Relaxed structures: R-3m Bi2Te2Se(0001) on I-42d CuPN2(100)

2 cells of Bi2Te2Se(0001) on 1 of CuPN2(100), with [1-210] along [010]; the film is strained by +3.3% and +2.8% in the plane and −2.9% along its normal. The learned potential PET-MAD placed the film on the substrate, for up to three pairs of terminations. DFT then relaxed up to 6 Å on each side of the interface, with the rest of the substrate held and the rest of the film rigid, and the same atoms of each slab alone.

The strained slab of R-3m Bi2Te2Se(0001) alone (12 Bi, 6 Se and 12 Te atoms), relaxed in r2SCAN+rVV10:
30
Lattice="4.45 0 0 0 7.6672 0 0 0 40.32" pbc="T T F"
Te 3.696 2.266 6.689
Te 1.47 6.098 6.688
Bi 1.468 3.54 8.373
Bi 3.693 7.371 8.371
Se 1.467 0.976 10.161
Se 3.693 4.811 10.163
Bi 3.69 2.246 11.932
Bi 1.465 6.08 11.932
Te 1.463 3.518 13.627
Te 3.688 7.352 13.627
Te 1.468 0.98 16.673
Te 3.693 4.814 16.673
Bi 3.695 2.252 18.365
Bi 1.47 6.085 18.365
Se 1.466 3.527 20.153
Se 3.691 7.36 20.153
Bi 1.465 0.968 21.945
Bi 3.69 4.802 21.945
Te 3.688 2.24 23.64
Te 1.463 6.074 23.64
Te 1.468 3.536 26.685
Te 3.693 7.37 26.685
Bi 1.47 0.974 28.378
Bi 3.695 4.808 28.378
Se 3.696 2.248 30.148
Se 1.471 6.082 30.148
Bi 1.469 3.52 31.945
Bi 3.694 7.354 31.945
Te 1.47 0.96 33.632
Te 3.695 4.794 33.632
